Relaxed structures from a DFT study of H at the coincidence interface of Ru(0001) with O-terminated α-quartz SiO2(0001)

They can include metastable forms and reference structures, such as a clean host or a free molecule. Learned potentials proposed many of the starting structures, and made any amorphous part.

A periodic cell (HO48Ru90Si20), relaxed in r2SCAN with the first 25 atoms held:
159
Lattice="9.4652 2.342 0 -6.7608 7.0261 0 0.3336 -0.0335 25.4261" pbc="T T T"
Si 2.09 1.326 21.896
Si 6.592 3.058 21.914
Si 3.557 6.033 21.892
Si -1.089 5.077 21.99
O 6.552 4.449 22.728
O 3.452 4.636 22.679
O 1.813 2.608 22.83
O -4.709 7.048 22.891
O 6.249 1.89 23.028
O -1.665 6.231 23.013
O 3.222 7.204 22.991
O -0.812 3.856 23.058
Ru -3.401 7.061 24.588
Ru -0.599 7.055 24.646
Ru 7.449 2.318 24.739
Ru -0.624 2.4 24.715
Ru 2.076 2.408 24.726
Ru 4.856 2.367 24.683
Ru -1.95 4.682 24.677
Ru 0.694 4.678 24.705
Ru 3.458 4.68 24.659
Ru 6.185 4.686 24.655
Ru 2.101 7.044 24.679
Ru -5.979 7.071 24.673
Ru 4.692 7.06 24.674
Ru 1.756 0.832 1.284
Ru -2.326 3.178 1.301
Ru 0.394 3.176 1.323
Ru 3.109 3.179 1.305
Ru 5.799 3.201 1.318
Ru 8.514 3.176 1.296
Ru -3.668 5.54 1.261
Ru -0.97 5.54 1.286
Ru 1.745 5.519 1.279
Ru 4.454 5.524 1.279
Ru -2.31 7.856 1.273
Ru 0.392 7.862 1.326
Ru 3.079 7.871 1.31
Ru -0.972 2.402 3.443
Ru 1.746 2.401 3.427
Ru 4.435 2.401 3.429
Ru 7.15 2.41 3.442
Ru -2.333 4.749 3.413
Ru 3.089 4.744 3.436
Ru 0.389 4.753 3.425
Ru 5.78 4.756 3.432
Ru -6.374 7.094 3.432
Ru -3.667 7.089 3.44
Ru -0.972 7.089 3.428
Ru 1.735 7.08 3.433
Ru 4.443 7.086 3.421
Ru 1.731 0.84 5.571
Ru -2.333 3.186 5.562
Ru 0.374 3.187 5.567
Ru 3.079 3.184 5.583
Ru 5.78 3.186 5.576
Ru 8.488 3.183 5.563
Ru -3.684 5.528 5.565
Ru -0.982 5.527 5.58
Ru 1.727 5.524 5.573
Ru 4.428 5.528 5.568
Ru -2.331 7.867 5.567
Ru 0.372 7.865 5.565
Ru 3.08 7.867 5.588
Ru 0.374 0.068 7.696
Ru -0.989 2.405 7.703
Ru 1.719 2.393 7.696
Ru 4.424 2.396 7.71
Ru 7.125 2.404 7.698
Ru -2.337 4.749 7.7
Ru 0.355 4.748 7.704
Ru 3.078 4.743 7.716
Ru 5.768 4.738 7.713
Ru -3.688 7.087 7.723
Ru -1.002 7.094 7.708
Ru 1.714 7.094 7.708
Ru 4.429 7.086 7.7
Ru 1.756 0.827 9.848
Ru -2.353 3.173 9.823
Ru 0.338 3.175 9.814
Ru 8.464 3.198 9.812
Ru 1.732 5.525 9.813
Ru 4.41 5.504 9.848
Ru -3.687 5.561 9.848
Ru 0.34 7.853 9.835
Ru 3.074 7.863 9.815
Ru 3.081 3.181 9.853
Ru 5.756 3.16 9.866
Ru -1.013 5.553 9.862
Ru -2.366 7.842 9.87
Ru 0.341 0.046 11.802
Ru 1.683 2.417 11.836
Ru 7.156 2.409 11.847
Ru 0.405 4.716 11.806
Ru 1.64 7.101 11.833
Ru 4.438 7.14 11.834
Ru -0.977 2.389 11.867
Ru -2.373 4.664 11.864
Ru 3.006 4.746 11.909
Ru 5.776 4.781 11.889
Ru 4.397 2.512 11.954
Ru -0.887 7.06 12.006
O -2.169 7.992 13.366
O -3.079 3.566 13.559
O 1.482 4.556 13.572
O 0.57 7.022 13.667
O -0.891 2.26 13.835
O 3.88 3.281 13.795
O 2.834 9.199 13.79
O -4.797 5.364 13.88
H -5.614 6.01 14.078
Si 4.529 2.057 14.632
Si 1.087 5.771 14.595
Si -0.176 1.132 14.713
Si -3.751 4.443 14.732
O 6.001 2.519 15.118
O 1.247 1.673 15.255
O 2.375 6.3 15.412
O -2.62 5.316 15.478
O -0.007 5.224 15.64
O 4.936 5.894 15.82
O 3.714 1.513 15.925
O 8.445 2.93 15.983
Si 6.941 2.584 16.432
Si 2.201 1.361 16.51
Si -1.367 5.031 16.471
Si 3.483 5.935 16.524
O -1.46 3.533 17.067
O 3.194 4.484 17.138
O -4.823 6.912 17.112
O 0.076 8.17 17.142
O 6.505 3.728 17.488
O 1.822 2.389 17.696
O -1.42 6.078 17.695
O 3.452 7.022 17.706
Si -2.193 2.625 18.195
Si 2.375 3.762 18.324
Si -5.481 6.065 18.336
Si -0.762 7.42 18.299
O 4.794 1.302 18.866
O 1.205 4.72 18.899
O 6.14 5.819 18.958
O 2.693 9.11 19.006
O -1.091 2.112 19.258
O -4.328 5.816 19.453
O 0.286 7.093 19.482
O 3.338 3.412 19.552
Si -0.408 0.894 20.073
Si 4.305 2.247 20.082
Si -3.558 4.559 20.131
Si 1.13 5.852 20.066
O 2.601 6.237 20.585
O 0.976 1.363 20.736
O 5.564 3.017 20.695
O -2.113 4.936 20.759
O 3.55 1.356 21.19
O 8.054 2.749 21.248
O 5.041 6.308 21.334
O 0.365 5.348 21.387

A periodic cell (HO48Ru90Si20), relaxed in r2SCAN with the first 25 atoms held:
159
Lattice="9.4652 2.342 0 -6.7608 7.0261 0 0.3336 -0.0335 25.4261" pbc="T T T"
Si 2.09 1.326 21.896
Si 6.592 3.058 21.914
Si 3.557 6.033 21.892
Si -1.089 5.077 21.99
O 6.552 4.449 22.728
O 3.452 4.636 22.679
O 1.813 2.608 22.83
O -4.709 7.048 22.891
O 6.249 1.89 23.028
O -1.665 6.231 23.013
O 3.222 7.204 22.991
O -0.812 3.856 23.058
Ru -3.401 7.061 24.588
Ru -0.599 7.055 24.646
Ru 7.449 2.318 24.739
Ru -0.624 2.4 24.715
Ru 2.076 2.408 24.726
Ru 4.856 2.367 24.683
Ru -1.95 4.682 24.677
Ru 0.694 4.678 24.705
Ru 3.458 4.68 24.659
Ru 6.185 4.686 24.655
Ru 2.101 7.044 24.679
Ru -5.979 7.071 24.673
Ru 4.692 7.06 24.674
Ru 1.764 0.827 1.294
Ru -2.319 3.173 1.306
Ru 0.401 3.17 1.328
Ru 3.117 3.173 1.306
Ru 5.805 3.195 1.316
Ru 8.522 3.17 1.301
Ru -3.662 5.533 1.268
Ru -0.96 5.534 1.291
Ru 1.753 5.514 1.282
Ru 4.462 5.518 1.283
Ru -2.301 7.854 1.279
Ru 0.399 7.858 1.333
Ru 3.088 7.865 1.315
Ru 1.765 2.389 3.436
Ru -2.316 4.736 3.427
Ru 0.41 4.741 3.433
Ru 3.11 4.734 3.447
Ru 5.797 4.74 3.44
Ru -6.357 7.083 3.448
Ru -3.649 7.079 3.434
Ru -0.955 7.08 3.437
Ru 1.751 7.068 3.444
Ru 4.461 7.072 3.434
Ru -0.954 2.389 3.454
Ru 4.455 2.389 3.455
Ru 7.166 2.398 3.451
Ru 1.764 0.821 5.603
Ru -2.305 3.165 5.576
Ru 0.406 3.165 5.581
Ru 3.113 3.165 5.588
Ru 5.806 3.164 5.599
Ru 8.519 3.16 5.581
Ru -3.659 5.51 5.579
Ru -0.948 5.506 5.576
Ru 1.759 5.505 5.582
Ru 4.461 5.508 5.6
Ru 0.4 7.848 5.598
Ru 3.111 7.845 5.599
Ru -2.3 7.852 5.587
Ru -0.951 2.374 7.711
Ru 1.76 2.374 7.714
Ru 7.156 2.374 7.722
Ru -2.294 4.718 7.709
Ru 0.396 4.716 7.716
Ru 3.124 4.721 7.736
Ru 5.805 4.707 7.726
Ru 4.471 7.048 7.735
Ru -6.342 7.067 7.725
Ru -3.64 7.066 7.725
Ru -0.951 7.06 7.716
Ru 1.753 7.063 7.724
Ru 4.466 2.374 7.774
Ru -2.32 3.123 9.841
Ru 0.394 3.141 9.828
Ru 8.518 3.153 9.83
Ru 1.778 5.484 9.839
Ru 3.111 7.808 9.814
Ru 1.806 0.798 9.88
Ru 5.821 3.138 9.925
Ru 3.111 3.167 9.898
Ru 4.456 5.444 9.911
Ru -3.644 5.515 9.858
Ru -0.955 5.509 9.877
Ru -2.31 7.813 9.905
Ru 0.382 7.829 9.877
H 4.486 2.345 10.873
Ru 0.444 4.688 11.828
Ru -6.395 7 11.816
Ru -0.908 2.364 11.866
Ru 1.702 2.36 11.877
Ru 7.313 2.368 11.921
Ru -2.331 4.583 11.864
Ru 1.728 7.006 11.863
Ru 4.47 7.135 11.864
Ru 5.827 4.756 12.017
Ru -3.684 6.968 12.046
Ru -0.856 7.018 12.005
Ru 3.028 4.666 12.054
O 4.379 3.605 13.247
O -2.231 7.966 13.262
O -2.913 3.673 13.615
O 1.609 4.422 13.647
O 0.527 6.818 13.63
O 2.126 9.132 13.597
O -4.552 5.711 13.705
O -0.706 2.35 13.818
Si 4.583 2.29 14.217
Si -0.305 1.01 14.62
Si -3.748 4.633 14.63
Si 1.034 5.625 14.623
O 6.028 2.564 14.907
O 1.232 1.178 15.079
O 3.592 2.02 15.479
O -0.153 5.037 15.518
O 4.751 5.977 15.453
O -2.746 5.407 15.632
O 2.158 6.256 15.576
O 8.351 3.002 15.973
Si 2.222 1.62 16.263
Si 6.832 2.598 16.319
Si -1.433 4.976 16.482
Si 3.502 6.174 16.454
O -1.598 3.477 17.039
O -0.047 8.163 16.983
O 1.753 2.937 17.084
O 3.728 7.532 17.262
O 6.361 3.694 17.423
O -4.479 7.473 17.383
O 3.408 4.937 17.466
O -1.293 5.989 17.724
Si 2.406 3.91 18.198
Si 7.167 4.897 18.167
Si -0.684 7.385 18.244
Si -5.26 6.348 18.264
O 4.901 1.205 18.921
O 1.194 4.679 18.942
O 6.079 5.753 18.988
O 2.83 9.169 18.98
O -1.16 2.039 19.192
O 3.251 3.152 19.325
O 0.469 7.137 19.348
O -4.22 5.832 19.397
Si -0.41 0.892 20.049
Si 4.306 2.187 20.044
Si 1.154 5.859 20.047
Si -3.55 4.548 20.12
O 2.636 6.191 20.564
O 5.486 3.041 20.732
O 0.928 1.405 20.778
O -2.094 4.879 20.754
O 3.535 1.331 21.174
O 8.023 2.719 21.197
O 5.036 6.367 21.349
O 0.337 5.456 21.374

A periodic cell (HO48Ru91Si20), relaxed in r2SCAN with the first 25 atoms held:
160
Lattice="9.4652 2.342 0 -6.7608 7.0261 0 0.3336 -0.0335 25.4261" pbc="T T T"
Si 2.09 1.326 21.896
Si 6.592 3.058 21.914
Si 3.557 6.033 21.892
Si -1.089 5.077 21.99
O 6.552 4.449 22.728
O 3.452 4.636 22.679
O 1.813 2.608 22.83
O -4.709 7.048 22.891
O 6.249 1.89 23.028
O -1.665 6.231 23.013
O 3.222 7.204 22.991
O -0.812 3.856 23.058
Ru -3.401 7.061 24.588
Ru -0.599 7.055 24.646
Ru 7.449 2.318 24.739
Ru -0.624 2.4 24.715
Ru 2.076 2.408 24.726
Ru 4.856 2.367 24.683
Ru -1.95 4.682 24.677
Ru 0.694 4.678 24.705
Ru 3.458 4.68 24.659
Ru 6.185 4.686 24.655
Ru 2.101 7.044 24.679
Ru -5.979 7.071 24.673
Ru 4.692 7.06 24.674
Ru 1.766 0.84 1.29
Ru -2.315 3.186 1.301
Ru 0.405 3.185 1.324
Ru 3.119 3.189 1.304
Ru 5.811 3.211 1.314
Ru 8.527 3.184 1.296
Ru -3.657 5.547 1.265
Ru -0.957 5.55 1.285
Ru 1.755 5.528 1.279
Ru 4.465 5.533 1.28
Ru -2.296 7.867 1.276
Ru 0.404 7.872 1.327
Ru 3.091 7.88 1.309
Ru 0.41 0.09 3.439
Ru -0.947 2.423 3.444
Ru 1.771 2.424 3.431
Ru 4.463 2.423 3.429
Ru 7.176 2.433 3.443
Ru -2.308 4.77 3.417
Ru 0.416 4.772 3.424
Ru 3.115 4.769 3.435
Ru 5.808 4.776 3.433
Ru -3.64 7.109 3.422
Ru -0.946 7.111 3.436
Ru 1.76 7.101 3.433
Ru 4.47 7.108 3.425
Ru 1.775 0.876 5.571
Ru -2.292 3.221 5.567
Ru 0.418 3.22 5.571
Ru 3.122 3.221 5.567
Ru 5.824 3.221 5.588
Ru 8.533 3.218 5.568
Ru -3.64 5.564 5.572
Ru -0.939 5.561 5.567
Ru 1.767 5.559 5.575
Ru 4.472 5.566 5.569
Ru -2.287 7.901 5.569
Ru 0.412 7.902 5.568
Ru 3.122 7.902 5.576
Ru 0.436 0.114 7.711
Ru 1.774 2.448 7.701
Ru -0.928 2.456 7.706
Ru 4.489 2.455 7.709
Ru 7.179 2.453 7.699
Ru -2.274 4.796 7.716
Ru 0.409 4.794 7.706
Ru 3.132 4.803 7.711
Ru 5.825 4.791 7.71
Ru -3.626 7.133 7.711
Ru -0.935 7.132 7.722
Ru 1.765 7.141 7.704
Ru 4.481 7.129 7.709
Ru 1.814 0.886 9.848
Ru -2.281 3.231 9.832
Ru 0.426 3.217 9.833
Ru 3.132 3.255 9.82
Ru 8.54 3.25 9.816
Ru -3.631 5.581 9.849
Ru 1.779 5.583 9.822
Ru 0.403 7.917 9.834
Ru 3.131 7.91 9.814
Ru 5.848 3.227 9.851
Ru -0.941 5.604 9.888
Ru 4.476 5.574 9.858
Ru -2.262 7.918 9.855
Ru 0.389 0.094 11.812
Ru 0.482 4.758 11.83
Ru 1.712 7.155 11.841
Ru -0.896 2.463 11.874
Ru 1.851 2.458 11.876
Ru 4.415 2.508 11.862
Ru 7.3 2.466 11.907
Ru -2.328 4.719 11.896
Ru 3.048 4.818 11.899
Ru 5.85 4.889 11.922
Ru -3.533 7.124 11.903
Ru 4.452 7.206 11.883
Ru -0.914 7.106 12.133
H 5.881 3.268 12.776
O 8.792 2.214 13.521
O 3.359 2.544 13.637
O -3.062 3.614 13.604
O 1.607 4.643 13.604
O 0.509 6.993 13.64
O -2.255 7.267 13.72
O -0.801 2.449 13.819
O -4.942 5.393 13.833
Si -0.48 1.084 14.608
Si 4.222 1.59 14.639
Si 0.956 5.75 14.621
Si -3.963 4.441 14.695
O 5.544 2.413 15.117
O 1.011 1.232 15.189
O -0.267 5.092 15.438
O 4.644 5.773 15.631
O 2.06 6.339 15.633
O -2.905 5.197 15.658
O 8.032 2.998 15.825
O 3.45 1.206 16.001
Si 6.589 2.537 16.351
Si -1.523 4.886 16.433
Si 1.919 1.092 16.503
Si 3.3 5.805 16.52
O -1.562 3.379 17.029
O 2.973 4.302 16.996
O -0.1 8.107 17.035
O -5.096 6.682 17.156
O 6.253 3.654 17.479
O 1.589 2.22 17.62
O -1.394 5.905 17.677
O 3.442 6.726 17.838
Si 2.274 3.546 18.238
Si 7.189 4.8 18.162
Si -0.745 7.262 18.246
Si 3.902 8.158 18.424
O 1.191 4.488 18.988
O 6.169 5.669 19.049
O -1.901 8.098 18.98
O -1.123 1.853 19.12
O 2.664 8.848 19.189
O 3.379 3.195 19.341
O 0.432 6.953 19.3
O -4.302 5.689 19.433
Si 1.168 5.729 20.033
Si -0.405 0.773 20.083
Si 4.344 2.143 20.059
Si -3.529 4.467 20.153
O 2.633 6.133 20.563
O 0.972 1.328 20.721
O 5.559 2.988 20.688
O -2.092 4.89 20.758
O 3.555 1.355 21.22
O 8.064 2.742 21.303
O 0.355 5.398 21.386
O 5.059 6.305 21.39

A periodic cell (O48Ru91Si20), relaxed in r2SCAN with the first 25 atoms held:
159
Lattice="9.4652 2.342 0 -6.7608 7.0261 0 0.3336 -0.0335 25.4261" pbc="T T T"
Si 2.09 1.326 21.896
Si 6.592 3.058 21.914
Si 3.557 6.033 21.892
Si -1.089 5.077 21.99
O 6.552 4.449 22.728
O 3.452 4.636 22.679
O 1.813 2.608 22.83
O -4.709 7.048 22.891
O 6.249 1.89 23.028
O -1.665 6.231 23.013
O 3.222 7.204 22.991
O -0.812 3.856 23.058
Ru -3.401 7.061 24.588
Ru -0.599 7.055 24.646
Ru 7.449 2.318 24.739
Ru -0.624 2.4 24.715
Ru 2.076 2.408 24.726
Ru 4.856 2.367 24.683
Ru -1.95 4.682 24.677
Ru 0.694 4.678 24.705
Ru 3.458 4.68 24.659
Ru 6.185 4.686 24.655
Ru 2.101 7.044 24.679
Ru -5.979 7.071 24.673
Ru 4.692 7.06 24.674
Ru 1.766 0.841 1.29
Ru -2.315 3.187 1.302
Ru 0.405 3.185 1.325
Ru 3.119 3.189 1.305
Ru 5.811 3.211 1.316
Ru 8.527 3.184 1.297
Ru -3.657 5.547 1.265
Ru -0.957 5.55 1.286
Ru 1.755 5.528 1.279
Ru 4.465 5.534 1.28
Ru -2.296 7.868 1.277
Ru 0.403 7.872 1.327
Ru 3.091 7.88 1.309
Ru 0.41 0.09 3.44
Ru -0.947 2.424 3.446
Ru 1.771 2.424 3.432
Ru 4.462 2.423 3.429
Ru 7.176 2.433 3.443
Ru -2.308 4.771 3.418
Ru 0.416 4.773 3.425
Ru 3.114 4.769 3.437
Ru 5.807 4.777 3.435
Ru -3.641 7.109 3.424
Ru -0.946 7.111 3.438
Ru 1.76 7.101 3.434
Ru 4.47 7.108 3.427
Ru 1.775 0.876 5.573
Ru -2.291 3.223 5.567
Ru 0.417 3.221 5.573
Ru 3.121 3.222 5.567
Ru 5.824 3.221 5.587
Ru 8.533 3.219 5.567
Ru -3.64 5.564 5.574
Ru -0.938 5.561 5.569
Ru 1.766 5.56 5.577
Ru 4.472 5.567 5.569
Ru -2.288 7.9 5.569
Ru 0.413 7.902 5.568
Ru 3.122 7.902 5.578
Ru 0.435 0.114 7.713
Ru 1.772 2.447 7.703
Ru -0.929 2.456 7.708
Ru 4.486 2.455 7.705
Ru 7.18 2.454 7.696
Ru -2.275 4.797 7.719
Ru 0.408 4.794 7.711
Ru 3.132 4.804 7.713
Ru 5.825 4.792 7.708
Ru -3.628 7.133 7.714
Ru -0.936 7.134 7.724
Ru 1.766 7.141 7.706
Ru 4.481 7.13 7.712
Ru -2.284 3.228 9.838
Ru 0.424 3.217 9.838
Ru 5.85 3.227 9.842
Ru 8.538 3.247 9.821
Ru 3.133 3.255 9.822
Ru 1.778 5.585 9.826
Ru 0.402 7.923 9.837
Ru 3.131 7.91 9.819
Ru 1.811 0.886 9.856
Ru -3.631 5.582 9.857
Ru -0.943 5.606 9.892
Ru 4.479 5.573 9.863
Ru -2.265 7.922 9.858
Ru 0.381 0.087 11.821
Ru 4.443 2.532 11.841
Ru 0.477 4.758 11.832
Ru 1.708 7.157 11.845
Ru -0.899 2.456 11.88
Ru 1.847 2.464 11.879
Ru 7.263 2.486 11.891
Ru -2.329 4.712 11.903
Ru 3.05 4.818 11.901
Ru 5.853 4.844 11.906
Ru -3.539 7.13 11.912
Ru 4.453 7.205 11.889
Ru -0.92 7.13 12.134
O 8.776 2.213 13.527
O 3.442 2.609 13.629
O -3.085 3.57 13.596
O 1.61 4.634 13.601
O 0.511 6.985 13.638
O -2.25 7.292 13.721
O -0.793 2.444 13.827
O -4.933 5.386 13.837
Si -0.457 1.077 14.611
Si 4.272 1.631 14.631
Si 0.97 5.748 14.619
Si -3.95 4.429 14.69
O 5.618 2.424 15.093
O 1.05 1.218 15.16
O -0.238 5.09 15.455
O -2.875 5.198 15.623
O 2.084 6.344 15.614
O 4.667 5.781 15.652
O 8.09 2.998 15.859
O 3.485 1.267 15.992
Si 6.632 2.542 16.354
Si -1.51 4.893 16.429
Si 1.952 1.116 16.485
Si 3.314 5.825 16.525
O -1.558 3.391 17.031
O 2.992 4.329 17.015
O -0.085 8.111 17.038
O -5.033 6.711 17.163
O 6.274 3.657 17.478
O 1.587 2.248 17.588
O -1.399 5.92 17.669
O 3.442 6.768 17.826
Si 2.273 3.56 18.236
Si 7.19 4.817 18.164
Si -0.744 7.272 18.245
Si 3.917 8.192 18.417
O 1.187 4.5 18.984
O 6.155 5.689 19.034
O -1.901 8.112 18.972
O -1.129 1.888 19.141
O 2.666 8.887 19.158
O 3.361 3.191 19.35
O 0.425 6.961 19.308
O -4.31 5.705 19.451
Si 1.165 5.736 20.035
Si -0.408 0.791 20.081
Si 4.34 2.146 20.06
Si -3.534 4.476 20.154
O 2.632 6.139 20.563
O 0.97 1.334 20.723
O 5.554 2.992 20.691
O -2.093 4.889 20.758
O 3.556 1.35 21.22
O 8.062 2.74 21.296
O 0.355 5.398 21.387
O 5.059 6.301 21.389

A slab (HO48Ru91Si20), relaxed in r2SCAN with the first 25 atoms held:
160
Lattice="9.4652 2.342 0 -6.7608 7.0261 0 0 0 37.14" pbc="T T F"
Si 2.09 1.326 15.209
Si 6.592 3.058 15.228
Si 3.557 6.033 15.206
Si -1.089 5.077 15.303
O 6.552 4.449 16.041
O 3.452 4.636 15.992
O 1.813 2.608 16.143
O -4.709 7.048 16.205
O 6.249 1.89 16.342
O -1.665 6.231 16.326
O 3.222 7.204 16.305
O -0.812 3.856 16.372
Ru -3.401 7.061 17.901
Ru -0.624 2.4 18.028
Ru 2.076 2.408 18.04
Ru 4.856 2.367 17.996
Ru -1.95 4.682 17.99
Ru 0.694 4.678 18.018
Ru 3.458 4.68 17.973
Ru 6.185 4.686 17.969
Ru 2.101 7.044 17.993
Ru -5.979 7.071 17.987
Ru -0.599 7.055 17.959
Ru 4.692 7.06 17.988
Ru 7.449 2.318 18.052
H 3.542 1.613 5.979
O -0.931 1.62 6.392
O 0.653 4.441 6.533
O 4.212 1.991 6.55
O -4.143 4.695 6.643
O 1.174 5.753 6.562
O -1.458 2.762 7.368
O -4.607 5.949 7.519
O 2.699 3.729 7.927
Si -0.748 1.43 7.996
Si 3.826 2.573 7.994
Si 1.598 4.936 7.991
Si -3.696 4.78 8.203
O 0.695 1.502 8.645
O -2.2 5.121 8.631
O 5.223 3.059 8.668
O 2.486 6.129 8.729
O 7.83 2.733 8.81
O 3.268 1.424 9.014
O 0.396 4.743 9.101
O 5.085 6.156 9.299
Si 6.438 2.64 9.628
Si -1.069 4.769 9.741
Si 1.853 1.334 9.757
Si 3.573 5.953 9.888
O -0.388 8.159 10.194
O -1.402 3.302 10.357
O -4.985 6.934 10.497
O 3.401 4.502 10.589
O 1.675 2.498 10.863
O 6.507 3.621 10.916
O -1.242 5.834 10.956
O 3.352 7.014 11.084
Si -2.205 2.553 11.544
Si -0.789 7.289 11.486
Si 2.419 3.72 11.6
Si -5.567 6.042 11.709
O -3.31 3.495 12.244
O 1.282 4.663 12.255
O -1.983 8.045 12.275
O 2.62 9.086 12.401
O 0.424 7.1 12.555
O -1.144 2.112 12.683
O 3.327 3.177 12.803
O -4.375 5.799 12.793
Si 1.153 5.875 13.312
Si -0.424 0.892 13.445
Si 4.337 2.092 13.394
Si -3.569 4.548 13.435
O 2.597 6.255 13.916
O 0.99 1.362 14.047
O 5.59 2.922 13.984
O -2.142 4.921 14.102
O 3.58 1.312 14.586
O 0.311 5.455 14.634
O 5.042 6.27 14.643
O 8.087 2.75 14.662
Ru -0.61 0.802 20.037
Ru 2.095 0.801 20.029
Ru -1.985 3.145 20.042
Ru 3.448 3.147 20.047
Ru -3.328 5.505 20.005
Ru -0.628 5.506 20.025
Ru 2.084 5.487 20.019
Ru 4.794 5.493 20.02
Ru -1.967 7.825 20.02
Ru 3.419 7.838 20.049
Ru 0.734 3.143 20.063
Ru 6.14 3.169 20.056
Ru 0.732 7.832 20.07
Ru -0.624 2.371 22.185
Ru 2.092 2.371 22.174
Ru 4.784 2.37 22.171
Ru 7.498 2.381 22.186
Ru -1.984 4.718 22.159
Ru 0.738 4.718 22.169
Ru 3.438 4.716 22.176
Ru 6.129 4.725 22.176
Ru 2.083 7.048 22.174
Ru -6.029 7.063 22.179
Ru -3.32 7.057 22.165
Ru -0.623 7.057 22.17
Ru 4.79 7.055 22.167
Ru -0.618 0.813 24.32
Ru 2.087 0.81 24.323
Ru -1.971 3.155 24.32
Ru 0.731 3.155 24.322
Ru 3.437 3.156 24.319
Ru 6.139 3.154 24.325
Ru -3.326 5.498 24.316
Ru -0.622 5.495 24.313
Ru 2.084 5.495 24.32
Ru 4.787 5.499 24.319
Ru -1.973 7.837 24.321
Ru 0.731 7.838 24.319
Ru 3.437 7.836 24.323
Ru -0.621 2.375 26.456
Ru 2.084 2.374 26.454
Ru 4.789 2.374 26.454
Ru 7.493 2.373 26.457
Ru -1.972 4.717 26.451
Ru 0.73 4.716 26.451
Ru 3.437 4.716 26.457
Ru 6.141 4.717 26.451
Ru -6.028 7.059 26.455
Ru -3.323 7.057 26.453
Ru -0.62 7.057 26.451
Ru 2.085 7.058 26.451
Ru 4.788 7.059 26.453
Ru -0.619 0.812 28.589
Ru 2.085 0.813 28.59
Ru -1.972 3.155 28.59
Ru 0.734 3.155 28.591
Ru 3.437 3.154 28.59
Ru 6.141 3.156 28.591
Ru -3.323 5.497 28.591
Ru -0.62 5.497 28.59
Ru 2.084 5.497 28.589
Ru 4.79 5.497 28.589
Ru -1.971 7.838 28.591
Ru 0.733 7.838 28.59
Ru 3.437 7.838 28.591
Ru -0.621 2.376 30.637
Ru 2.084 2.377 30.638
Ru 4.789 2.376 30.637
Ru 7.494 2.375 30.638
Ru -1.971 4.719 30.637
Ru 0.733 4.714 30.637
Ru 3.437 4.718 30.639
Ru 6.141 4.715 30.637
Ru -6.028 7.06 30.637
Ru -3.323 7.059 30.637
Ru -0.621 7.06 30.637
Ru 2.088 7.06 30.637
Ru 4.787 7.059 30.638
